Relaxed point defects in Rb2AlCu3S4 (Ibam)

Each is one defect in a periodic cell, named by the atoms that it adds and removes. Nearby atoms may have rearranged, and its site needn't be the most stable one. Unless it was free, the lattice is the bulk crystal's, which may come from another functional.

Al in place of one Cu atom (Al7Cu17Rb12S24, charge +2), loosely relaxed in r2SCAN+rVV10:
60
Lattice="0 10.906 0 8.2281 5.453 -6.7393 -8.2281 5.453 -6.7393" pbc="T T T"
S -1.243 9.595 -11.496
S 1.452 17.682 -11.485
S 1.192 12.335 -11.387
S -1.388 14.984 -11.39
Cu -2.744 10.892 -10.244
Al 2.741 16.378 -10.183
Cu -2.717 8.307 -10.108
Cu 2.724 8.313 -10.099
Al 0.001 10.809 -10.108
Cu -2.893 13.458 -10.113
Cu 2.898 13.469 -10.097
Al 0.001 13.761 -10.107
Cu 0.007 16.473 -10.104
Cu -0.001 18.986 -10.112
Cu 2.735 10.901 -9.986
Al -2.739 16.375 -10.03
S -4.143 9.635 -8.79
S -1.187 12.335 -8.83
S 1.389 14.984 -8.824
S 3.937 17.631 -8.768
S 1.244 9.593 -8.723
S 4.222 12.215 -8.715
S -3.981 15.023 -8.746
S -1.449 17.68 -8.731
Rb -6.911 9.527 -6.858
Rb 6.722 6.838 -6.827
Rb 6.973 12.305 -6.774
Rb -6.752 14.962 -6.778
Rb -4.212 6.871 -6.75
Rb 1.255 6.854 -6.705
Rb -1.468 9.512 -6.706
Rb 4.02 9.481 -6.741
Rb -4.017 12.324 -6.731
Rb 1.502 12.293 -6.656
Rb 4.217 14.934 -6.742
Rb -1.307 14.977 -6.624
S 4.008 6.763 -4.767
S 1.503 4.124 -4.707
S -4.086 4.186 -4.69
S -1.492 6.77 -4.695
S -4.245 9.573 -4.731
S 1.269 9.603 -4.711
S -1.289 12.227 -4.704
S 4.295 12.175 -4.71
Cu 0.006 2.867 -3.364
Cu 0.001 5.447 -3.371
Al -2.756 5.458 -3.356
Al 2.758 5.457 -3.382
Cu 0 8.041 -3.363
Cu -2.703 8.33 -3.365
Cu 2.712 8.326 -3.385
Cu -2.753 10.909 -3.363
Al 0 10.917 -3.368
Cu 2.758 10.903 -3.369
Cu -2.8 13.492 -3.378
Cu 2.795 13.486 -3.379
S -1.501 4.122 -2.033
S 1.496 6.77 -2.043
S -1.269 9.603 -2.026
S 1.293 12.227 -2.034

Al in place of one Cu atom (Al7Cu17Rb12S24, charge +1, atomic moments summing to 0.5 μB), relaxed in r2SCAN+rVV10:
60
Lattice="0 10.906 0 8.2281 5.453 -6.7393 -8.2281 5.453 -6.7393" pbc="T T T"
S -1.236 9.573 -11.509
S -1.468 15.004 -11.544
S 1.479 17.659 -11.462
S 1.079 12.459 -11.221
Cu -2.774 10.855 -10.218
Al 2.816 16.387 -10.159
Cu -2.717 8.301 -10.123
Cu 2.749 8.332 -10.116
Al -0.045 10.813 -10.086
Cu -2.88 13.452 -10.124
Cu 2.926 13.515 -10.071
Al -2.703 16.321 -10.087
Cu 0.024 16.426 -10.073
Cu 0.007 18.967 -10.12
Cu 2.717 10.948 -10.021
Al -0.23 13.901 -9.855
S -4.202 9.586 -8.791
S -1.338 12.113 -8.76
S -3.995 15.024 -8.768
S 1.602 15.058 -8.764
S -1.465 17.675 -8.761
S 4.026 17.696 -8.788
S 1.26 9.587 -8.75
S 4.248 12.211 -8.733
Rb 6.745 6.845 -6.795
Rb -6.93 9.512 -6.801
Rb 6.974 12.307 -6.771
Rb -6.754 14.97 -6.754
Rb 1.274 6.847 -6.73
Rb -4.226 6.87 -6.748
Rb -1.463 9.468 -6.71
Rb 4.004 9.489 -6.748
Rb -4.031 12.318 -6.731
Rb 1.501 12.299 -6.693
Rb 4.253 14.936 -6.732
Rb -1.298 14.98 -6.657
S 3.994 6.745 -4.763
S -4.198 9.587 -4.758
S 1.489 4.116 -4.728
S -4.081 4.21 -4.716
S -1.476 6.766 -4.718
S 1.267 9.598 -4.725
S -1.26 12.227 -4.733
S 4.27 12.176 -4.708
Cu 0.007 2.863 -3.371
Cu 0.012 5.447 -3.384
Al 2.74 5.437 -3.388
Al -2.742 5.46 -3.376
Cu 0.007 8.035 -3.372
Cu -2.687 8.34 -3.394
Cu 2.707 8.322 -3.382
Cu -2.719 10.921 -3.39
Al 0.009 10.914 -3.379
Cu 2.749 10.899 -3.37
Cu -2.75 13.518 -3.405
Cu 2.775 13.471 -3.388
S -1.481 4.135 -2.047
S 1.495 6.762 -2.038
S -1.256 9.6 -2.034
S 1.279 12.219 -2.024

One Cu vacancy (Al16Cu47Rb32S64, charge -1), relaxed in r2SCAN+rVV10:
159
Lattice="-10.9708 10.906 0 10.9708 10.906 0 0 10.906 -13.4786" pbc="T T T"
Rb 1.276 14.948 -13.467
Rb -6.759 17.77 -13.467
Rb -1.269 17.763 -13.475
Rb 4.219 17.764 -13.473
Rb -4.027 20.401 -13.457
Rb 1.474 20.403 -13.473
Rb 6.977 20.411 -13.467
Rb -1.489 23.213 -13.467
Rb 4.015 23.219 -13.472
Rb 9.515 23.221 -13.458
Rb -4.22 25.849 -13.464
Rb 1.268 25.858 -13.472
Rb 6.758 25.859 -13.474
Rb -1.263 28.68 -13.464
Rb -9.484 20.421 -13.434
Rb -6.969 23.2 -13.433
S 1.26 12.27 -11.482
S -1.483 15.055 -11.46
S 4.013 15.051 -11.454
S -3.999 17.661 -11.462
S 1.484 17.677 -11.457
S 6.977 17.679 -11.459
S -6.747 20.447 -11.48
S -1.269 20.494 -11.453
S 4.228 20.501 -11.456
S 1.257 23.121 -11.458
S 6.757 23.127 -11.453
S -1.486 25.945 -11.458
S 4.005 25.945 -11.454
S 1.476 28.57 -11.453
S 9.744 20.515 -11.445
S -4.255 23.107 -11.444
Cu -2.704 10.906 -10.11
Al 0.132 10.905 -10.11
Cu 2.742 13.389 -10.111
Cu -2.714 13.475 -10.094
Cu -5.474 13.782 -10.115
Cu 0.014 13.774 -10.14
Cu 5.479 13.769 -10.078
Al 2.746 16.347 -10.11
Al -8.225 16.37 -10.108
Cu -5.479 16.362 -10.102
Al -2.74 16.359 -10.111
Cu 0.005 16.355 -10.102
Cu 5.491 16.354 -10.116
Al 8.231 16.36 -10.107
Cu -5.495 18.946 -10.144
Cu -0.004 18.934 -10.116
Cu 5.496 18.935 -10.105
Cu -2.768 19.238 -10.096
Cu 2.743 19.233 -10.109
Cu 8.257 19.242 -10.121
Cu -8.225 19.322 -10.104
Al -5.614 21.811 -10.108
Cu -2.775 21.812 -10.11
Al -0.012 21.811 -10.109
Cu 2.741 21.812 -10.111
Al 5.499 21.811 -10.109
Cu -2.769 24.385 -10.121
Cu 2.741 24.389 -10.107
Cu -0.003 24.69 -10.105
Cu 0.004 27.269 -10.11
Cu 0.011 29.852 -10.077
S -1.225 12.202 -8.775
S -3.993 15.038 -8.758
S 1.479 15.053 -8.763
S 6.973 15.056 -8.757
S -6.957 17.664 -8.763
S -1.485 17.678 -8.759
S 4.006 17.678 -8.764
S 9.489 17.662 -8.756
S -4.254 20.515 -8.776
S 1.259 20.501 -8.762
S 6.758 20.496 -8.765
S -1.268 23.129 -8.766
S 4.229 23.121 -8.762
S 1.485 25.946 -8.76
S 1.263 9.541 -8.738
S 4.226 12.271 -8.738
Rb 1.275 6.864 -6.75
Rb -1.455 9.498 -6.76
Rb 4.004 9.517 -6.785
Rb -3.994 12.306 -6.75
Rb 1.487 12.294 -6.784
Rb -1.26 14.943 -6.753
Rb 4.214 14.947 -6.751
Rb -4.221 17.774 -6.753
Rb -1.488 20.41 -6.751
Rb -4.027 23.219 -6.761
Rb -6.75 14.952 -6.745
Rb 1.268 17.765 -6.746
Rb 6.756 17.765 -6.743
Rb 4.016 20.404 -6.746
Rb 1.473 23.219 -6.746
Rb -1.27 25.858 -6.742
S -1.482 6.766 -4.714
S -4.22 9.593 -4.717
S 1.266 9.592 -4.703
S -6.741 12.218 -4.724
S -1.256 12.218 -4.712
S 4.222 12.218 -4.705
S -9.489 15.047 -4.717
S -4.002 15.046 -4.717
S 1.481 15.041 -4.712
S 6.966 15.044 -4.712
S -6.967 17.674 -4.714
S -1.484 17.67 -4.718
S 4.003 17.669 -4.718
S -4.226 20.497 -4.712
S 1.259 20.498 -4.723
S -1.262 23.123 -4.718
Cu 0 2.874 -3.37
Al -2.743 5.452 -3.37
Cu -0.001 5.452 -3.372
Cu -0.001 8.03 -3.366
Cu -2.739 8.33 -3.371
Cu 2.75 8.328 -3.366
Al -5.483 10.905 -3.374
Cu -2.738 10.906 -3.369
Al 0.003 10.906 -3.365
Cu 2.747 10.905 -3.359
Al 5.488 10.906 -3.366
Cu -8.223 13.482 -3.376
Cu -2.74 13.483 -3.371
Cu 2.741 13.482 -3.365
Cu 8.23 13.481 -3.371
Cu -5.484 13.781 -3.372
Cu -0.001 13.781 -3.364
Cu 5.484 13.78 -3.366
Al -8.227 16.357 -3.37
Cu -5.487 16.359 -3.371
Al -2.743 16.358 -3.37
Cu -0.002 16.359 -3.372
Al 2.741 16.358 -3.37
Cu 5.482 16.359 -3.37
Cu -5.486 18.936 -3.365
Cu -0.002 18.936 -3.372
Cu 5.483 18.937 -3.37
Cu -2.739 19.234 -3.371
Cu 2.743 19.235 -3.376
Cu -2.738 21.809 -3.369
Al 0.003 21.812 -3.374
Cu 2.747 21.811 -3.378
S -1.48 4.139 -2.026
S -4.004 6.767 -2.027
S 1.484 6.763 -2.023
S -6.747 9.593 -2.034
S -1.261 9.594 -2.02
S 4.232 9.593 -2.015
S -9.704 12.218 -2.035
S -4.225 12.219 -2.028
S 1.259 12.219 -2.015
S 6.752 12.217 -2.022
S -6.966 15.042 -2.027
S -1.483 15.047 -2.022
S 4.003 15.048 -2.022
S -4.001 17.671 -2.023
S 1.482 17.676 -2.028
S -1.254 20.499 -2.026
